Relaxed crystal structures

LiOH·H2O (C2/m), relaxed in optB86b-vdW:
{"group": "C2/m", "cell": {"a": 8.86, "b": 5.256, "c": 5.949, "beta": 127.28}, "sites": [["Li", "4g", 0, 0.2387, 0], ["O", "4i", 0.1908, 0, 0.2767], ["O", "4i", 0.4574, 0, 0.2002], ["H", "4i", 0.1691, 0, 0.4186], ["H", "4i", 0.5789, 0, 0.3983], ["H", "4i", 0.3545, 0, 0.224]]}

LiOH (P4122), relaxed in optB86b-vdW:
{"group": "P4_122", "cell": {"a": 3.028, "c": 10.212}, "sites": [["Li", "4c", 0.004, 0.004, 0.375], ["O", "4b", 0.5, 0.0498, 0], ["H", "4b", 0.5, 0.3736, 0]]}

LiOH (P3112), relaxed in optB86b-vdW:
{"group": "P3_112", "cell": {"a": 3.05, "c": 8.197}, "sites": [["Li", "3a", 0.0038, 0.9962, "1/3"], ["O", "3b", 0.5018, 0.4982, "5/6"], ["H", "3b", 0.3167, 0.6833, "5/6"]]}

LiAu(OH)2 (Pccm), relaxed in optB86b-vdW:
{"group": "Pccm", "cell": {"a": 5.664, "b": 4.071, "c": 5.774}, "sites": [["Li", "2e", 0, 0, 0.25], ["Au", "2d", 0.5, 0, 0], ["O", "4q", 0.1759, 0.2293, 0], ["H", "4q", 0.2141, 0.4633, 0]]}
